Relaxed point defects in LaSnO (P4/nmm)

Each is one defect in a periodic cell, named by the atoms that it adds and removes. Nearby atoms may have rearranged, and its site needn't be the most stable one. Unless it was free, the lattice is the bulk crystal's, which may come from another functional.

One interstitial O atom (La16O17Sn16), relaxed in r2SCAN with the lattice free:
49
Lattice="-8.1484 -8.1484 -0.0001 8.148 0 -8.5082 16.296 -16.2968 -17.0163" pbc="T T T"
Sn 15.38 -21.402 -21.887
Sn 19.338 -17.443 -21.886
Sn 13.197 -19.398 -20.705
Sn 17.335 -15.259 -20.705
La 11.192 -21.402 -18.323
La 11.192 -17.308 -18.244
La 15.266 -17.327 -18.18
La 15.246 -13.253 -18.245
O 9.138 -21.402 -17.147
O 11.192 -19.348 -17.145
O 9.165 -17.342 -16.989
O 13.219 -17.342 -16.989
O 11.192 -15.29 -16.982
O 15.28 -15.28 -16.989
O 13.229 -13.253 -16.982
O 15.28 -11.226 -16.989
La 9.238 -19.448 -15.816
La 9.135 -15.31 -15.78
La 13.248 -15.31 -15.78
La 13.248 -11.196 -15.78
Sn 7.116 -17.326 -13.408
Sn 7.002 -13.253 -13.376
Sn 11.19 -13.253 -13.444
Sn 11.19 -9.064 -13.377
Sn 9.187 -11.247 -12.196
Sn 5.18 -15.392 -12.117
Sn 5.18 -11.114 -12.117
Sn 9.051 -7.244 -12.117
La 3.044 -9.199 -9.736
La 7.118 -9.179 -9.671
La 7.137 -5.105 -9.735
La 3.044 -13.253 -9.632
O 3.044 -7.159 -8.637
O 5.097 -5.105 -8.634
O 1.007 -13.253 -8.474
O 3.044 -11.216 -8.474
O 1.017 -9.164 -8.481
O 5.071 -9.164 -8.481
O 7.103 -7.132 -8.48
O 7.103 -3.078 -8.48
La 0.987 -11.196 -7.272
La 1.09 -7.058 -7.308
La 4.998 -7.059 -7.307
La 4.998 -3.15 -7.307
O 3.036 -5.105 -6.523
Sn -1.032 -9.18 -4.9
Sn 3.041 -5.105 -4.513
Sn -3.099 -7.108 -3.689
Sn 0.903 -2.966 -3.609
